Relaxed point defects in SrTe3O8 (P42/m)

Each is one defect in a periodic cell, named by the atoms that it adds and removes. Nearby atoms may have rearranged, and its site needn't be the most stable one. Unless it was free, the lattice is the bulk crystal's, which may come from another functional.

Rb in place of one Sr atom (O32RbSr3Te12, charge +1), loosely relaxed in r2SCAN:
48
Lattice="0 6.8697 -6.7764 6.8697 0 -6.7764 -6.8697 0 -6.7764" pbc="T T T"
Rb 0.033 6.787 -18.641
O 1.867 5.851 -17.025
O -0.269 4.556 -16.936
O -2.956 5.531 -15.663
Sr 0.407 6.619 -15.253
O -1.236 2.797 -14.86
O 1.289 4.132 -14.879
O -0.786 5.232 -13.63
Te -2.951 5.401 -13.596
O -4.593 6.576 -13.572
O 0.896 1.811 -13.55
Te 0.029 3.498 -13.55
Te 3.926 5.366 -13.523
O 2.237 6.597 -13.387
O -1.271 3.068 -12.202
O 1.3 4.114 -12.186
O 2.906 1.244 -11.458
O -2.591 5.612 -11.491
O 4.078 5.644 -11.458
O -0.764 1.703 -10.248
Te -1.778 3.425 -10.17
Te -5.357 3.771 -10.244
Te 1.582 4.141 -10.189
O -0.309 4.66 -10.161
O 1.663 6.101 -10.236
Te -3.373 6.807 -10.181
Te -3.385 0.05 -10.142
Te 5.398 2.978 -10.143
O -1.54 0.636 -9.591
O -4.091 1.272 -8.861
O -2.742 5.498 -8.882
O 2.694 1.096 -8.847
O -1.415 3.011 -8.168
O 1.238 4.066 -8.166
O 4.629 0.312 -6.909
O 0.774 1.697 -6.921
O -2.2 0.321 -6.81
Te 3.021 1.482 -6.845
Te -0.051 3.417 -6.841
O -0.873 5.139 -6.833
Te -3.841 1.505 -6.738
O -1.259 2.737 -5.48
O 1.271 3.938 -5.506
Sr -0.169 0.147 -5.158
O 3.176 1.401 -4.656
O 0.308 2.135 -3.403
O -1.688 0.822 -3.277
Sr 0.029 0.119 -1.568

Rb in place of one Sr atom (O64RbSr7Te24, charge -1), loosely relaxed in r2SCAN:
96
Lattice="6.8697 6.8697 -6.7764 6.8697 -6.8697 -6.7764 -6.8697 6.8697 -6.7764" pbc="T T T"
Rb 6.868 6.869 -18.635
Te 8.376 3.849 -16.941
O 6.576 4.592 -16.873
O 5.091 7.782 -16.82
O 4.004 5.597 -15.634
O 2.696 8.106 -15.604
Sr 6.869 6.868 -15.329
O 5.597 2.815 -14.865
O 8.187 3.983 -14.858
O 0.908 1.776 -13.672
O 4.69 0.311 -13.553
O 11.46 0.292 -13.62
Te 3.017 1.51 -13.553
Te 9.834 1.476 -13.569
Te 6.874 3.445 -13.553
Te 0.02 3.464 -13.551
O 6.073 5.199 -13.593
Te 3.885 5.388 -13.559
O 4.643 7.188 -13.586
Te 2.969 8.361 -13.552
O 7.664 1.688 -13.534
O 2.227 6.549 -13.511
O 0.818 8.532 -13.524
O -1.253 2.856 -12.232
O 5.58 2.868 -12.24
O 1.287 4.062 -12.231
O 8.129 4.074 -12.223
O -1.29 9.675 -12.232
O 1.247 10.883 -12.232
Sr 6.866 0 -11.87
Sr 6.866 6.871 -11.859
Sr -0.004 6.869 -11.847
O 4.068 -1.287 -11.486
O 10.884 -1.249 -11.485
O 2.855 1.25 -11.485
O 9.672 1.288 -11.485
O 4.078 5.611 -11.494
O 2.866 8.158 -11.477
Te 8.361 -2.972 -10.165
O 6.548 -2.23 -10.203
O 8.531 -0.822 -10.194
Te 3.464 -0.023 -10.166
Te 10.273 0.023 -10.165
O 5.205 0.822 -10.191
O 7.187 2.23 -10.205
Te -1.511 3.02 -10.165
Te 5.374 2.972 -10.166
Te 8.351 3.886 -10.157
O -0.311 4.692 -10.164
O 1.687 6.07 -10.185
Te 3.442 6.862 -10.164
O -1.692 7.668 -10.182
O 0.307 9.046 -10.166
O 0.29 2.276 -10.098
Te 1.476 3.901 -10.147
O 6.55 4.644 -10.132
O 5.197 7.666 -10.121
Te -1.48 9.837 -10.148
O 1.777 -0.914 -10.046
O 2.858 1.269 -8.857
O 3.983 5.55 -8.86
O -2.817 5.601 -8.852
O 2.808 8.137 -8.852
O -3.991 8.189 -8.86
O 4.168 -1.238 -8.828
Sr 6.869 0 -8.471
Sr 0 6.868 -8.47
Sr 6.869 6.868 -8.389
O 5.597 -4.007 -8.084
O 8.105 -2.703 -8.113
O 5.63 2.703 -8.114
O -1.322 2.887 -8.081
O 8.14 4.007 -8.084
O 1.268 4.055 -8.088
O 5.957 5.092 -6.896
Te 3.898 -1.493 -6.775
O 2.224 -0.318 -6.808
Te 2.98 1.482 -6.784
O 0.792 1.67 -6.817
Te -0.01 3.425 -6.776
Te 6.846 3.405 -6.777
O -0.798 5.181 -6.757
Te -2.968 5.393 -6.792
Te 3.849 5.361 -6.776
O -4.594 6.578 -6.842
O 2.175 6.559 -6.775
O 6.048 -1.663 -6.749
O 4.639 0.32 -6.738
O 1.285 4 -5.462
O -1.263 2.793 -5.446
O 4.003 -1.287 -4.701
O 2.791 1.261 -4.717
Te 3.422 0.007 -3.388
O 0.316 2.225 -3.356
Te -1.484 2.983 -3.38
O 1.668 -0.796 -3.349

Sn in place of one Te atom (O32SnSr4Te11, charge -2), loosely relaxed in r2SCAN:
48
Lattice="0 6.8697 -6.7764 6.8697 0 -6.7764 -6.8697 0 -6.7764" pbc="T T T"
Sr 0.011 6.782 -18.638
O -0.308 4.655 -16.878
O 1.695 6.053 -16.919
O -2.788 5.619 -15.643
O -1.41 2.831 -14.934
O 1.41 4.044 -14.934
O 0.811 1.57 -13.555
Sn 0.001 3.437 -13.554
O -0.811 5.303 -13.552
Te -2.875 5.397 -13.554
Te 3.838 5.368 -13.555
O -4.621 6.504 -13.551
O 2.227 6.569 -13.552
O -1.407 2.823 -12.172
O 1.41 4.039 -12.172
O 2.787 1.253 -11.465
O -2.784 5.625 -11.466
O 4.073 5.616 -11.494
Te 3.434 0.003 -10.158
O -1.696 0.82 -10.188
O 0.308 2.217 -10.227
Te -1.506 3.007 -10.246
Te 1.506 3.862 -10.245
O -0.308 4.653 -10.23
O 1.695 6.052 -10.193
Te 5.364 3.01 -10.083
Te -5.365 3.864 -10.085
O -4.087 1.249 -8.865
O 2.796 1.258 -8.836
O -2.799 5.614 -8.838
Sr -0.013 0.095 -8.469
Sr 0.016 6.777 -8.469
O -1.201 2.747 -8.098
O 1.199 4.127 -8.098
O 4.643 0.303 -6.778
O -2.248 0.368 -6.78
Te -3.994 1.475 -6.778
Te 3.032 1.505 -6.777
O 0.895 1.716 -6.777
Te -0.001 3.437 -6.777
O -0.896 5.158 -6.776
O -1.2 2.746 -5.456
O 1.199 4.125 -5.455
Sr -0.017 0.098 -5.085
O 2.799 1.26 -4.716
Te 3.434 0.001 -3.396
O -1.696 0.822 -3.362
O 0.308 2.219 -3.326

Sn in place of one Te atom (O32SnSr4Te11), loosely relaxed in r2SCAN:
48
Lattice="0 6.8697 -6.7764 6.8697 0 -6.7764 -6.8697 0 -6.7764" pbc="T T T"
Sr -0.028 6.866 -18.648
O 1.681 6.098 -16.963
O -0.293 4.651 -16.929
O -2.843 5.61 -15.633
Sr -0.033 6.849 -15.242
O -1.209 2.782 -14.876
O 1.325 4.033 -14.877
O 0.88 1.702 -13.56
Te 0.042 3.441 -13.556
O -0.76 5.161 -13.551
Te -3.037 5.347 -13.556
Te 3.869 5.393 -13.556
O -4.725 6.334 -13.556
O 2.22 6.568 -13.555
O -1.204 2.772 -12.236
O 1.327 4.025 -12.232
Sr -0.031 6.861 -11.869
O 2.851 1.381 -11.499
O -2.845 5.609 -11.48
O 4.049 5.641 -11.489
Te -3.442 0.035 -10.154
Te 3.427 0.033 -10.181
O -1.682 0.833 -10.16
Te -1.481 2.994 -10.179
Te 5.389 2.993 -10.158
Te -5.364 3.865 -10.18
Te 1.505 3.865 -10.156
O -0.294 4.652 -10.187
O 0.326 2.223 -10.148
O 1.683 6.098 -10.15
O 2.836 1.314 -8.861
O -4.016 1.382 -8.836
O -2.821 5.639 -8.848
Sr -0.031 6.854 -8.465
O -1.297 2.813 -8.098
O 1.248 4.013 -8.105
O -2.215 0.262 -6.779
O 4.642 0.324 -6.781
Sn -3.957 1.338 -6.779
Te 2.981 1.499 -6.781
O 0.799 1.673 -6.784
Te -0.018 3.415 -6.78
O -0.832 5.165 -6.774
O -1.292 2.805 -5.459
O 1.253 4.005 -5.453
O 2.836 1.315 -4.698
O -1.683 0.832 -3.398
O 0.326 2.222 -3.407

Sn in place of one Te atom (O32SnSr4Te11, charge -1, atomic moments summing to 0.9 μB), loosely relaxed in r2SCAN:
48
Lattice="0 6.8697 -6.7764 6.8697 0 -6.7764 -6.8697 0 -6.7764" pbc="T T T"
Sr -0.172 6.54 -18.599
O 1.656 6.073 -16.976
O -0.307 4.628 -16.802
O -2.827 5.582 -15.549
O -1.384 2.849 -14.878
O 1.469 3.96 -14.92
Sn 0.092 3.38 -13.553
Te -2.682 5.225 -13.555
O -0.774 5.291 -13.555
Te 3.743 5.341 -13.554
O 2.168 6.59 -13.553
O 0.523 1.277 -13.548
O -1.385 2.85 -12.229
O 1.468 3.962 -12.185
O -2.822 5.586 -11.561
O 3.058 1.413 -11.54
O 4.029 5.582 -11.495
Te -1.498 2.947 -10.295
O -0.308 4.628 -10.302
O -1.614 0.817 -10.229
O 0.341 2.231 -10.222
Te 1.52 3.886 -10.227
Te -3.423 0.025 -10.144
Te -5.349 3.885 -10.103
O 1.655 6.075 -10.133
Te 5.371 2.947 -10.035
O 2.805 1.296 -8.826
O -3.815 1.41 -8.791
O -2.842 5.579 -8.837
Sr 0.11 0.171 -8.508
Sr -0.168 6.545 -8.505
O -1.249 2.63 -8.066
O 1.098 4.179 -8.087
O -2.277 0.314 -6.78
O 4.595 0.265 -6.779
O -5.104 0.433 -6.778
Te 3.04 1.523 -6.777
O 0.911 1.746 -6.777
Te -3.518 1.752 -6.777
Te -0.05 3.402 -6.777
O -1.021 5.056 -6.777
O -1.25 2.627 -5.491
O 1.097 4.178 -5.464
Sr 0.106 0.17 -5.047
O 2.806 1.298 -4.727
Te -3.423 0.025 -3.411
O -1.613 0.817 -3.323
O 0.341 2.231 -3.332

Nb in place of one Te atom (NbO32Sr4Te11, charge -1), loosely relaxed in r2SCAN:
48
Lattice="0 6.8697 -6.7764 6.8697 0 -6.7764 -6.8697 0 -6.7764" pbc="T T T"
Sr 0.023 6.861 -18.636
O -0.31 4.652 -16.949
O 1.694 6.046 -16.935
O -2.792 5.617 -15.636
O -1.285 2.821 -14.949
O 1.288 4.05 -14.946
O 0.864 1.612 -13.551
Nb -0.007 3.434 -13.553
O -0.865 5.261 -13.556
Te -2.935 5.392 -13.555
Te 3.885 5.381 -13.553
O -4.625 6.515 -13.553
O 2.225 6.55 -13.552
O -1.29 2.826 -12.159
O 1.286 4.052 -12.16
O 2.791 1.258 -11.471
O -2.792 5.615 -11.473
O 4.063 5.615 -11.491
Te 3.435 0.001 -10.162
O -1.693 0.827 -10.171
O 0.309 2.22 -10.161
Te -1.498 3.005 -10.174
Te 5.373 3.002 -10.157
Te 1.499 3.87 -10.184
O -0.31 4.655 -10.157
O 1.694 6.048 -10.172
Te -5.371 3.868 -10.146
O -4.079 1.258 -8.857
O 2.806 1.257 -8.839
O -2.808 5.611 -8.84
Sr -0.022 0.005 -8.47
Sr 0.023 6.865 -8.47
O -1.249 2.804 -8.086
O 1.252 4.07 -8.087
O 4.643 0.322 -6.778
O -2.249 0.358 -6.777
Te -3.94 1.482 -6.775
Te 2.983 1.491 -6.778
O 0.838 1.687 -6.778
Te 0.004 3.438 -6.777
O -0.838 5.185 -6.777
O -1.249 2.803 -5.469
O 1.251 4.069 -5.467
Sr -0.022 0.004 -5.085
O 2.807 1.261 -4.714
Te 3.435 0.004 -3.392
O -1.693 0.825 -3.383
O 0.31 2.218 -3.396

Nb in place of one Te atom (NbO32Sr4Te11, charge +1), loosely relaxed in r2SCAN:
48
Lattice="0 6.8697 -6.7764 6.8697 0 -6.7764 -6.8697 0 -6.7764" pbc="T T T"
Sr -0.107 6.86 -18.629
O 1.701 6.1 -17.003
O -0.289 4.659 -16.906
O -2.85 5.589 -15.616
O -1.203 2.743 -14.871
O 1.33 3.977 -14.857
O -0.814 5.161 -13.57
Te -2.971 5.337 -13.558
Te 3.868 5.389 -13.557
O 2.21 6.568 -13.553
O 0.866 1.655 -13.532
Te 0.024 3.42 -13.549
O -4.696 6.463 -13.541
O -1.22 2.766 -12.229
O 1.307 4.012 -12.238
Sr 0.007 6.846 -11.854
O 2.927 1.33 -11.562
O -2.799 5.621 -11.499
O 4.075 5.637 -11.486
Te -3.43 0.015 -10.156
Te -1.487 3.004 -10.161
Te 5.384 3.001 -10.166
Te -5.371 3.868 -10.203
O -0.3 4.661 -10.177
O -1.691 0.835 -10.117
O 0.319 2.23 -10.123
Te 1.493 3.878 -10.122
O 1.689 6.095 -10.125
O 2.829 1.302 -8.869
O -2.804 5.63 -8.851
O -3.979 1.314 -8.769
Sr 0.042 -0.001 -8.48
O -1.323 2.833 -8.085
O 1.251 4.042 -8.088
O -2.301 0.292 -6.796
O 4.632 0.325 -6.782
Nb -3.975 1.373 -6.776
Te 2.981 1.494 -6.777
O 0.784 1.691 -6.768
Te -0.033 3.429 -6.774
O -0.844 5.178 -6.78
O -1.324 2.84 -5.459
O 1.244 4.046 -5.457
O 2.84 1.305 -4.682
Te -3.424 0.019 -3.399
O -1.684 0.845 -3.413
O 0.324 2.229 -3.435
Sr -0.086 0.009 -1.692

Nb in place of one Te atom (NbO32Sr4Te11, atomic moments summing to 0.9 μB), loosely relaxed in r2SCAN:
48
Lattice="0 6.8697 -6.7764 6.8697 0 -6.7764 -6.8697 0 -6.7764" pbc="T T T"
Sr 0.023 6.85 -18.625
O -0.31 4.645 -16.961
O 1.69 6.032 -16.918
Te -3.409 6.868 -16.933
O -2.753 5.623 -15.622
O -1.292 2.831 -14.953
O 1.311 4.03 -14.93
Nb -0.058 3.402 -13.589
Te 3.889 5.387 -13.553
O -4.616 6.515 -13.554
O 2.23 6.549 -13.551
O 0.875 1.621 -13.513
O -0.819 5.252 -13.495
Te -2.925 5.406 -13.531
O -1.278 2.832 -12.141
O 1.356 4.069 -12.137
O 2.777 1.257 -11.467
O -2.796 5.619 -11.462
O 4.097 5.62 -11.482
Te 3.427 0.006 -10.154
O -1.682 0.853 -10.164
O 0.301 2.246 -10.151
Te -1.537 3.005 -10.161
Te 5.363 3.001 -10.217
Te 1.418 3.905 -10.203
O 1.719 6.001 -10.152
Te -5.371 3.874 -10.131
O -0.354 4.681 -10.148
O -4.091 1.245 -8.857
O 2.794 1.268 -8.839
O -2.798 5.623 -8.838
Sr -0.026 0.007 -8.452
O -1.244 2.811 -8.083
O 1.311 4.085 -8.106
O 4.657 0.323 -6.777
O -2.233 0.362 -6.762
Te -3.935 1.487 -6.764
Te 2.993 1.484 -6.77
O 0.843 1.696 -6.782
Te 0.014 3.437 -6.786
O -0.809 5.181 -6.787
O -1.259 2.806 -5.472
O 1.284 4.067 -5.491
Sr 0 0.031 -5.073
O 2.795 1.237 -4.702
O -1.705 0.854 -3.387
O 0.301 2.227 -3.4
Sr 0.021 0.006 -1.687

Nb in place of one Te atom (NbO32Sr4Te11, charge -2, atomic moments summing to 0.9 μB), loosely relaxed in r2SCAN:
48
Lattice="0 6.8697 -6.7764 6.8697 0 -6.7764 -6.8697 0 -6.7764" pbc="T T T"
Sr -0.059 6.696 -18.644
O 1.685 6.096 -16.976
O -0.302 4.668 -16.899
O -2.817 5.585 -15.652
O 1.469 4.115 -14.954
O 0.957 1.361 -13.559
Te -0.004 3.488 -13.561
Te -2.941 5.316 -13.561
Te 3.836 5.359 -13.559
O -4.617 6.27 -13.557
O 2.249 6.564 -13.551
O -0.702 5.291 -13.547
O 1.47 4.062 -12.174
O -1.486 2.885 -12.146
O 2.966 1.387 -11.498
O -2.798 5.597 -11.467
O 4.067 5.636 -11.508
O 0.321 2.234 -10.262
Te -3.43 0.031 -10.153
O -1.656 0.825 -10.215
Te -1.525 2.992 -10.221
Te 1.514 3.871 -10.222
O -0.3 4.656 -10.233
O 1.677 6.096 -10.166
Te 5.339 3.004 -10.116
Te -5.356 3.88 -10.119
O 2.812 1.27 -8.839
O -3.912 1.392 -8.836
O -2.804 5.629 -8.836
Sr 0.013 0.094 -8.492
Sr -0.046 6.678 -8.472
O 5.337 2.921 -8.199
O -1.207 2.682 -8.086
O 1.192 4.063 -8.107
O -2.271 0.252 -6.789
O 4.665 0.298 -6.786
Nb -4.021 1.335 -6.781
Te 3.034 1.513 -6.783
O 0.914 1.674 -6.793
Te -0.004 3.382 -6.784
O -0.908 5.101 -6.776
O -1.194 2.661 -5.485
O 1.202 4.047 -5.464
Sr -0.015 0.125 -5.074
O 2.823 1.286 -4.725
Te -3.424 0.029 -3.411
O -1.658 0.829 -3.33
O 0.315 2.245 -3.277

Sb in place of one Te atom (O32SbSr4Te11, charge -1), loosely relaxed in r2SCAN:
48
Lattice="0 6.8697 -6.7764 6.8697 0 -6.7764 -6.8697 0 -6.7764" pbc="T T T"
Sr 0.004 6.854 -18.64
O -0.314 4.652 -16.925
O 1.689 6.056 -16.94
O -2.805 5.61 -15.631
O -1.307 2.791 -14.913
O 1.306 4.082 -14.911
O 0.835 1.652 -13.55
Sb -0.002 3.438 -13.553
O -0.838 5.223 -13.556
Te -2.95 5.382 -13.555
Te 3.865 5.376 -13.553
O -4.635 6.54 -13.552
O 2.225 6.56 -13.553
O -1.312 2.797 -12.196
O 1.304 4.086 -12.195
O 2.805 1.263 -11.476
O -2.802 5.61 -11.478
O 4.055 5.609 -11.488
O -1.688 0.816 -10.168
O 0.314 2.221 -10.186
Te -1.496 3 -10.205
Te 1.495 3.876 -10.205
O -0.315 4.654 -10.179
O 1.688 6.057 -10.167
Te 5.374 2.997 -10.127
Te -5.373 3.873 -10.125
O -4.067 1.262 -8.852
O 2.814 1.262 -8.842
O -2.814 5.607 -8.843
Sr -0.003 0.014 -8.467
Sr 0.004 6.859 -8.465
O -1.242 2.796 -8.1
O 1.245 4.076 -8.099
O -2.237 0.334 -6.778
O 4.644 0.311 -6.778
Te -3.92 1.491 -6.775
Te 3.005 1.495 -6.777
O 0.844 1.693 -6.778
Te 0.001 3.435 -6.777
O -0.843 5.177 -6.776
O -1.242 2.794 -5.456
O 1.244 4.075 -5.455
Sr -0.004 0.012 -5.088
O 2.813 1.265 -4.711
Te -3.434 0.001 -3.388
Te 3.435 0.003 -3.39
O -1.688 0.815 -3.386
O 0.315 2.22 -3.372

Sb in place of one Te atom (O32SbSr4Te11, charge +1), relaxed in r2SCAN:
48
Lattice="0 6.8697 -6.7764 6.8697 0 -6.7764 -6.8697 0 -6.7764" pbc="T T T"
O 1.693 6.126 -16.996
O -0.293 4.681 -16.944
O -2.833 5.615 -15.612
Sr 0.011 6.868 -15.246
O -1.182 2.78 -14.867
O 1.296 4.104 -14.873
O 0.933 1.725 -13.556
Te 0.043 3.483 -13.553
Te -2.997 5.312 -13.552
Te 3.868 5.396 -13.552
O -4.729 6.349 -13.552
O 2.22 6.587 -13.553
O -0.829 5.196 -13.549
O -1.177 2.772 -12.239
O 1.299 4.098 -12.233
Sr -0.089 0.014 -11.858
O 2.849 1.41 -11.571
O -2.834 5.615 -11.495
O 4.06 5.648 -11.479
Te 3.444 0.028 -10.18
Te -1.473 3.021 -10.157
Te 5.397 3.021 -10.172
Te -5.369 3.889 -10.197
O -0.294 4.681 -10.167
Te -3.426 0.028 -10.149
O -1.69 0.852 -10.12
O 0.33 2.244 -10.136
Te 1.5 3.89 -10.133
O 1.693 6.126 -10.11
O 2.845 1.337 -8.889
O -2.807 5.65 -8.851
O -4.018 1.41 -8.757
O -1.292 2.834 -8.096
O 1.259 4.043 -8.097
O -2.257 0.299 -6.777
O 4.639 0.332 -6.776
Sb -3.99 1.26 -6.776
Te 2.986 1.508 -6.777
O 0.812 1.698 -6.782
Te -0.015 3.437 -6.777
O -0.84 5.18 -6.771
O -1.287 2.825 -5.457
O 1.265 4.033 -5.456
Sr 0.014 0.008 -5.084
O 2.843 1.336 -4.663
O -1.69 0.853 -3.433
O 0.331 2.243 -3.412
Sr -0.091 0.003 -1.694

Sb in place of one Te atom (O32SbSr4Te11, atomic moments summing to 0.9 μB), loosely relaxed in r2SCAN:
48
Lattice="0 6.8697 -6.7764 6.8697 0 -6.7764 -6.8697 0 -6.7764" pbc="T T T"
O 1.732 5.984 -17.027
O -0.284 4.635 -16.923
O -2.83 5.589 -15.67
Sr 0.091 6.824 -15.311
O 1.457 4.158 -14.954
Sb 0.001 3.435 -13.955
O 0.838 1.68 -13.748
O -0.832 5.188 -13.725
Te -2.978 5.387 -13.634
Te 3.962 5.409 -13.568
O -4.637 6.545 -13.62
O 2.235 6.501 -13.544
O -0.655 3.048 -12.06
O 0.666 3.777 -12.059
Sr 0.116 0.149 -11.89
Sr -0.114 6.746 -11.887
O 2.718 1.23 -11.521
O -2.715 5.647 -11.522
O 4.058 5.595 -11.502
O -1.679 0.83 -10.193
Te 5.329 3.022 -10.24
Te -5.328 3.85 -10.24
O 1.682 6.042 -10.197
Te -1.537 3.008 -9.917
Te 1.538 3.862 -9.915
O 0.286 2.238 -9.821
O -0.284 4.632 -9.832
O 2.741 1.21 -8.874
O -4.033 1.283 -8.894
O -2.743 5.661 -8.876
O 5.407 2.727 -8.178
O -1.646 2.834 -8.043
O 1.64 4.049 -8.042
Te -3.887 1.486 -6.862
O -2.226 0.328 -6.847
O 4.638 0.371 -6.77
Te 2.909 1.464 -6.792
O 0.8 1.589 -6.737
Te 0.001 3.437 -6.733
O -0.796 5.284 -6.728
O -1.291 2.818 -5.438
O 1.299 4.042 -5.438
O 2.816 1.278 -4.724
O -1.732 0.89 -3.466
Te -3.435 0.002 -3.445
Te 3.436 0 -3.434
O 0.285 2.237 -3.364
Sr -0.088 0.036 -1.759

Ge in place of one Te atom (GeO32Sr4Te11, charge -2), loosely relaxed in r2SCAN:
48
Lattice="0 6.8697 -6.7764 6.8697 0 -6.7764 -6.8697 0 -6.7764" pbc="T T T"
O -0.321 4.658 -16.913
O 1.683 6.073 -16.929
O -2.797 5.612 -15.64
Sr -0.033 6.825 -15.226
O -1.25 2.796 -14.879
O 1.25 4.076 -14.877
O 0.844 1.731 -13.551
Ge -0.002 3.435 -13.553
O -0.845 5.141 -13.556
Te -2.905 5.361 -13.555
Te 3.876 5.378 -13.553
O -4.643 6.558 -13.553
O 2.227 6.555 -13.553
O -1.252 2.801 -12.23
O 1.249 4.08 -12.228
Sr 0.033 0.042 -11.881
Sr -0.033 6.824 -11.882
O 2.797 1.261 -11.466
O -2.796 5.611 -11.469
O 4.035 5.601 -11.491
Te -1.483 2.999 -10.282
Te 1.484 3.876 -10.283
Te 3.435 0.001 -10.157
O -1.682 0.799 -10.179
O 0.322 2.215 -10.197
O -0.322 4.66 -10.192
O 1.683 6.075 -10.178
Te 5.386 2.997 -10.05
Te -5.386 3.874 -10.047
O -4.074 1.262 -8.862
O 2.833 1.271 -8.839
O -2.835 5.598 -8.84
O -1.242 2.816 -8.112
O 1.244 4.058 -8.109
O -2.229 0.315 -6.777
O 4.641 0.317 -6.778
Te -3.966 1.512 -6.776
Te 2.992 1.495 -6.777
O 0.836 1.674 -6.778
Te 0 3.437 -6.777
O -0.837 5.199 -6.777
O -1.243 2.814 -5.445
O 1.243 4.057 -5.444
O 2.833 1.275 -4.714
Te 3.435 0.004 -3.397
O -1.682 0.798 -3.375
O 0.322 2.213 -3.36
Sr 0.033 0.045 -1.673

Ge in place of one Te atom (GeO32Sr4Te11), loosely relaxed in r2SCAN:
48
Lattice="0 6.8697 -6.7764 6.8697 0 -6.7764 -6.8697 0 -6.7764" pbc="T T T"
O -0.288 4.682 -16.971
O 1.681 6.118 -16.984
O -2.847 5.578 -15.628
Sr 0.002 6.838 -15.238
O -1.153 2.764 -14.872
O 1.274 4.166 -14.883
O 1 1.751 -13.554
Te 0.07 3.474 -13.553
O -0.836 5.181 -13.551
Te -3.035 5.325 -13.553
Te 3.891 5.419 -13.553
O -4.801 6.297 -13.552
O 2.23 6.596 -13.552
O -1.151 2.761 -12.235
O 1.275 4.163 -12.222
Sr -0.058 0.089 -11.862
Sr 0.002 6.845 -11.869
O 2.813 1.317 -11.651
O -2.847 5.579 -11.479
O 4.057 5.691 -11.475
Te 5.409 3.025 -10.194
Te -5.354 3.905 -10.186
Te -3.442 0.054 -10.101
O -1.688 0.863 -10.087
O 0.341 2.251 -10.144
Te -1.462 3.026 -10.135
Te 1.516 3.906 -10.144
O -0.288 4.683 -10.137
O 1.68 6.118 -10.123
O 2.846 1.344 -8.904
O -2.813 5.69 -8.855
O -4.057 1.316 -8.678
O -1.262 2.864 -8.099
O 1.31 3.999 -8.098
O -2.376 0.298 -6.777
O 4.653 0.356 -6.777
Ge -4.091 1.081 -6.776
Te 2.98 1.516 -6.777
O 0.802 1.688 -6.78
Te 0.012 3.452 -6.777
O -0.793 5.206 -6.773
O -1.258 2.857 -5.455
O 1.313 3.993 -5.455
O 2.845 1.345 -4.648
Te -3.442 0.054 -3.451
O -1.688 0.862 -3.465
O 0.342 2.25 -3.407
Sr -0.057 0.083 -1.69

Ge in place of one Te atom (GeO32Sr4Te11, charge +2), loosely relaxed in r2SCAN:
48
Lattice="0 6.8697 -6.7764 6.8697 0 -6.7764 -6.8697 0 -6.7764" pbc="T T T"
O -0.294 4.654 -17.019
O 1.721 6.077 -16.85
O -2.729 5.664 -15.625
Sr -0.142 6.668 -15.212
O 1.226 4.238 -14.907
O -1.416 2.592 -14.523
O -2.57 2.818 -13.637
Ge 0.197 3.564 -13.606
O 2.226 6.396 -13.554
O -4.716 6.652 -13.56
O 0.807 1.852 -13.472
O -0.935 5.006 -13.46
Te 3.915 5.254 -13.51
Te -3.019 5.388 -13.525
O 1.195 4.214 -12.191
Sr -0.062 6.746 -11.867
Sr 0.135 0.017 -11.832
O 4.024 5.564 -11.473
O 2.828 1.292 -11.403
O -2.808 5.581 -11.439
O 0.276 2.305 -10.351
Te 5.419 2.988 -10.321
Te 1.514 3.961 -10.281
Te -3.385 0.026 -10.158
O -1.653 0.866 -10.21
O 1.718 6.137 -10.178
Te -3.386 6.843 -10.134
Te -5.334 3.919 -10.047
O -0.304 4.703 -10.042
Te -1.443 3.039 -9.886
O -3.963 1.374 -8.901
O -2.781 5.555 -8.806
O 2.926 1.308 -8.738
O 1.344 4.097 -8.094
O -1.138 2.713 -8.024
Te 3.016 1.264 -6.799
O 1.07 1.725 -6.797
O 4.657 0.214 -6.745
O -2.237 0.314 -6.718
Te -3.921 1.52 -6.724
Te 0.21 3.502 -6.739
O -0.796 5.124 -6.721
O -1.062 2.678 -5.462
O 1.393 4.092 -5.416
O 2.915 1.368 -4.859
O -1.665 0.829 -3.391
O 0.29 2.264 -3.14
Sr 0.032 0.067 -1.637

Ge in place of one Te atom (GeO32Sr4Te11, charge +4), loosely relaxed in r2SCAN:
48
Lattice="0 6.8697 -6.7764 6.8697 0 -6.7764 -6.8697 0 -6.7764" pbc="T T T"
O -0.295 4.662 -17.073
O 1.747 6.049 -16.897
Te -3.394 6.86 -16.925
O -2.767 5.497 -15.504
Sr -0.001 6.726 -15.22
O 1.161 4.247 -14.926
O -1.509 2.738 -14.287
Ge 0.208 3.525 -13.602
O -4.573 6.508 -13.555
O 0.865 1.794 -13.542
O -2.663 3.074 -13.501
O -0.941 5.062 -13.46
Te 3.928 5.318 -13.519
Te -2.835 5.502 -13.531
O 2.203 6.412 -13.546
O 1.138 4.184 -12.194
Sr 0.034 6.793 -11.856
Sr 0.105 0.025 -11.827
O -2.827 5.468 -11.566
O 2.827 1.261 -11.439
O 4.054 5.528 -11.437
Te 5.426 3.027 -10.396
O 0.245 2.259 -10.326
Te 1.498 3.9 -10.269
O 1.742 6.069 -10.165
Te -3.392 6.848 -10.151
O -1.675 0.786 -10.122
Te -5.35 3.893 -10.063
O -0.315 4.674 -10.043
Te -1.458 3.043 -9.874
O -4.003 1.292 -8.865
O -2.781 5.539 -8.86
O 2.902 1.331 -8.722
O 1.36 4.086 -8.114
O -1.164 2.767 -8.014
Te 2.955 1.292 -6.778
Te -3.912 1.508 -6.756
O 1.038 1.737 -6.79
Te 0.2 3.537 -6.76
O 4.633 0.3 -6.741
O -2.133 0.398 -6.744
O -0.8 5.175 -6.736
O -1.106 2.735 -5.495
O 1.421 4.068 -5.447
O 2.878 1.338 -4.828
O -1.681 0.789 -3.439
O 0.26 2.251 -3.169
Sr 0.04 0.027 -1.686
